Relaxed structures: Pm-3m K3AuO(110) on R-3m B(01-12)

2 cells of K3AuO(110) on 3 of B(01-12), with [001] along [01-1-1]; the film is strained by +0.1% and −2.9% in the plane and +0.7% along its normal. The learned potential PET-MAD placed the film on the substrate, for up to three pairs of terminations. DFT then relaxed up to 6 Å on each side of the interface, with the rest of the substrate held and the rest of the film rigid, and the same atoms of each slab alone.

The interface (12 Au, 180 B, 36 K and 12 O atoms), relaxed in r2SCAN+rVV10:
240
Lattice="0 5.0373 0 -14.688 0 0 0 0 53.76" pbc="T T F"
B -12.238 2.429 6.943
B -7.342 2.429 6.943
B -2.446 2.429 6.943
B -13.049 3.79 7.293
B -11.43 3.792 7.289
B -8.153 3.79 7.293
B -6.534 3.792 7.289
B -3.257 3.79 7.293
B -1.638 3.792 7.289
B -13.807 2.325 7.838
B -10.674 2.328 7.835
B -8.911 2.325 7.838
B -5.778 2.328 7.835
B -4.015 2.325 7.838
B -0.882 2.328 7.835
B -12.24 1.377 8.281
B -7.344 1.377 8.281
B -2.448 1.377 8.281
B -12.239 4.796 8.394
B -7.343 4.796 8.394
B -2.447 4.796 8.394
B -13.704 3.832 8.884
B -10.777 3.833 8.882
B -8.808 3.832 8.884
B -5.881 3.833 8.882
B -3.912 3.832 8.884
B -0.985 3.833 8.882
B -13.105 2.267 9.511
B -11.375 2.269 9.509
B -8.209 2.267 9.511
B -6.479 2.269 9.509
B -3.313 2.267 9.511
B -1.583 2.269 9.509
B -12.241 3.778 9.892
B -7.345 3.778 9.892
B -2.449 3.778 9.892
B -9.793 4.814 10.272
B -4.897 4.814 10.272
B -0.001 4.814 10.272
B -13.814 1.282 10.661
B -10.664 1.284 10.659
B -8.918 1.282 10.661
B -5.768 1.284 10.659
B -4.022 1.282 10.661
B -0.872 1.284 10.659
B -13.245 4.736 11.306
B -11.235 4.736 11.306
B -8.349 4.736 11.306
B -6.339 4.736 11.306
B -3.453 4.736 11.306
B -1.443 4.736 11.306
B -9.792 3.766 11.755
B -4.896 3.766 11.755
B 0 3.766 11.755
B -9.792 2.107 11.895
B -4.896 2.107 11.895
B 0 2.107 11.895
B -13.245 1.138 12.344
B -11.235 1.138 12.344
B -8.349 1.138 12.344
B -6.339 1.138 12.344
B -3.453 1.138 12.344
B -1.443 1.138 12.344
B -13.817 4.613 13.003
B -10.663 4.613 13.003
B -8.921 4.613 13.003
B -5.767 4.613 13.003
B -4.025 4.613 13.003
B -0.871 4.613 13.003
B -9.792 1.101 13.375
B -4.896 1.101 13.375
B 0 1.101 13.375
B -12.24 2.114 13.784
B -7.344 2.114 13.784
B -2.448 2.114 13.784
B -13.111 3.64 14.156
B -11.369 3.64 14.156
B -8.215 3.64 14.156
B -6.473 3.64 14.156
B -3.319 3.64 14.156
B -1.577 3.64 14.156
B -13.683 2.078 14.815
B -10.797 2.078 14.815
B -8.787 2.078 14.815
B -5.901 2.078 14.815
B -3.891 2.078 14.815
B -1.005 2.078 14.815
B -12.24 1.108 15.264
B -7.344 1.108 15.264
B -2.448 1.108 15.264
B -12.24 4.487 15.404
B -7.344 4.487 15.404
B -2.448 4.487 15.404
B -13.683 3.517 15.853
B -10.797 3.517 15.853
B -8.787 3.517 15.853
B -5.901 3.517 15.853
B -3.891 3.517 15.853
B -1.005 3.517 15.853
B -13.111 1.955 16.513
B -11.369 1.955 16.513
B -8.215 1.955 16.513
B -6.473 1.955 16.513
B -3.319 1.955 16.513
B -1.577 1.955 16.513
B -12.24 3.481 16.884
B -7.344 3.481 16.884
B -2.448 3.481 16.884
B -9.792 4.494 17.294
B -4.896 4.494 17.294
B 0 4.494 17.294
B -13.817 0.982 17.665
B -10.663 0.982 17.665
B -8.921 0.982 17.665
B -5.767 0.982 17.665
B -4.025 0.982 17.665
B -0.871 0.982 17.665
B -13.245 4.457 18.325
B -11.235 4.457 18.325
B -8.349 4.457 18.325
B -6.339 4.457 18.325
B -3.453 4.457 18.325
B -1.443 4.457 18.325
B -9.792 3.488 18.774
B -4.896 3.488 18.774
B 0 3.488 18.774
B -9.792 1.828 18.914
B -4.896 1.828 18.914
B 0 1.828 18.914
B -13.241 0.861 19.366
B -11.229 0.861 19.367
B -8.341 0.863 19.369
B -6.345 0.86 19.367
B -3.458 0.857 19.362
B -1.437 0.858 19.364
B -13.812 4.332 20.017
B -10.657 4.339 20.017
B -8.915 4.335 20.03
B -5.768 4.333 20.023
B -4.025 4.333 20.013
B -0.864 4.332 20.015
B -14.681 0.817 20.391
B -9.786 0.826 20.4
B -4.901 0.82 20.393
B -2.439 1.838 20.777
B -12.218 1.853 20.804
B -7.346 1.855 20.821
B -3.295 3.351 21.147
B -13.086 3.368 21.166
B -11.371 3.372 21.166
B -8.187 3.385 21.195
B -6.482 3.375 21.18
B -1.582 3.352 21.153
B -13.678 1.806 21.815
B -10.745 1.814 21.815
B -5.904 1.815 21.827
B -3.917 1.789 21.776
B -0.973 1.789 21.788
B -8.762 1.838 21.88
B -2.441 0.824 22.272
B -12.214 0.853 22.307
B -7.338 0.877 22.347
B -2.443 4.24 22.389
B -12.23 4.269 22.404
B -7.322 4.261 22.44
B -13.784 3.314 22.845
B -10.661 3.329 22.825
B -5.772 3.318 22.846
B -4 3.301 22.813
B -0.885 3.297 22.829
B -8.853 3.342 22.878
B -3.252 1.827 23.38
B -1.636 1.827 23.394
B -13.021 1.858 23.431
B -11.403 1.859 23.441
B -8.127 1.89 23.527
B -6.517 1.867 23.47
B -2.453 3.17 23.736
B -12.218 3.218 23.755
B -7.252 3.364 23.979
K -9.709 4.738 25.445
Au -6.256 4.295 25.602
K -2.087 4.912 25.903
K -4.422 2.13 26.38
K -12.175 2.185 26.793
O -4.576 4.702 26.924
O -11.514 4.694 27.274
Au -0.925 2.328 27.624
K -13.614 4.79 28.84
K -6.228 4.831 28.887
K -2.7 4.8 29.181
K -10.066 4.862 29.262
O -0.699 4.836 30.839
O -7.966 4.865 30.807
Au -4.377 2.321 30.941
K -0.535 2.317 30.921
Au -11.658 2.341 31.018
K -7.911 2.345 31.069
K -13.493 4.858 32.716
K -9.82 4.858 32.716
K -6.149 4.858 32.716
K -2.477 4.858 32.716
K -11.656 2.339 34.562
Au -7.985 2.339 34.562
K -4.312 2.339 34.562
Au -0.64 2.339 34.562
O -11.656 4.858 34.562
O -4.312 4.858 34.562
K -13.493 4.858 36.408
K -9.82 4.858 36.408
K -6.149 4.858 36.408
K -2.477 4.858 36.408
Au -11.656 2.339 38.254
K -7.985 2.339 38.254
Au -4.312 2.339 38.254
K -0.64 2.339 38.254
O -7.985 4.858 38.254
O -0.64 4.858 38.254
K -13.493 4.858 40.1
K -9.82 4.858 40.1
K -6.149 4.858 40.1
K -2.477 4.858 40.1
K -11.656 2.339 41.947
Au -7.985 2.339 41.947
K -4.312 2.339 41.947
Au -0.64 2.339 41.947
O -11.656 4.858 41.947
O -4.312 4.858 41.947
K -13.657 4.856 43.608
K -6.313 4.856 43.608
K -9.905 4.86 43.92
K -2.561 4.86 43.92
Au -11.864 2.346 45.407
Au -4.52 2.346 45.407
O -7.865 4.857 45.669
O -0.521 4.857 45.669
K -8.423 2.34 45.808
K -1.079 2.34 45.808
K -13.222 4.86 47.06
K -5.878 4.86 47.06

The strained slab of Pm-3m K3AuO(110) alone (12 Au, 36 K and 12 O atoms), relaxed in r2SCAN+rVV10:
60
Lattice="0 5.0373 0 -14.688 0 0 0 0 34.56" pbc="T T F"
K -8.967 0.177 6.686
K -1.636 0.176 6.678
K -11.571 2.694 7.846
K -4.229 2.695 7.865
O -10.978 0.175 8.011
O -3.637 0.176 8.014
Au -7.667 2.695 8.334
Au -0.322 2.694 8.322
K -13.041 0.174 9.744
K -5.699 0.175 9.749
K -9.465 0.173 10.086
K -2.116 0.174 10.082
O -7.426 0.172 11.719
O -0.08 0.171 11.717
Au -11.192 2.691 11.777
K -7.447 2.691 11.787
Au -3.848 2.691 11.775
K -0.098 2.69 11.776
K -12.95 0.168 13.577
K -9.278 0.168 13.577
K -5.606 0.168 13.577
K -1.934 0.168 13.577
O -11.114 0.168 15.423
O -3.769 0.168 15.423
K -11.114 2.687 15.423
Au -7.441 2.687 15.423
K -3.769 2.687 15.423
Au -0.098 2.687 15.423
K -12.95 0.168 17.269
K -9.278 0.168 17.269
K -5.606 0.168 17.269
K -1.934 0.168 17.269
O -7.441 0.168 19.115
O -0.098 0.168 19.115
Au -11.114 2.687 19.115
K -7.441 2.687 19.115
Au -3.769 2.687 19.115
K -0.098 2.687 19.115
K -12.95 0.168 20.961
K -9.278 0.168 20.961
K -5.606 0.168 20.961
K -1.934 0.168 20.961
O -11.114 0.168 22.808
O -3.769 0.168 22.808
K -11.114 2.687 22.808
Au -7.441 2.687 22.808
K -3.769 2.687 22.808
Au -0.098 2.687 22.808
K -13.114 0.166 24.469
K -5.77 0.166 24.469
K -9.361 0.17 24.781
K -2.018 0.17 24.781
Au -11.321 2.694 26.268
Au -3.977 2.694 26.268
O -14.666 0.167 26.53
O -7.322 0.167 26.53
K -7.88 2.688 26.669
K -0.536 2.688 26.669
K -12.678 0.17 27.921
K -5.335 0.17 27.921
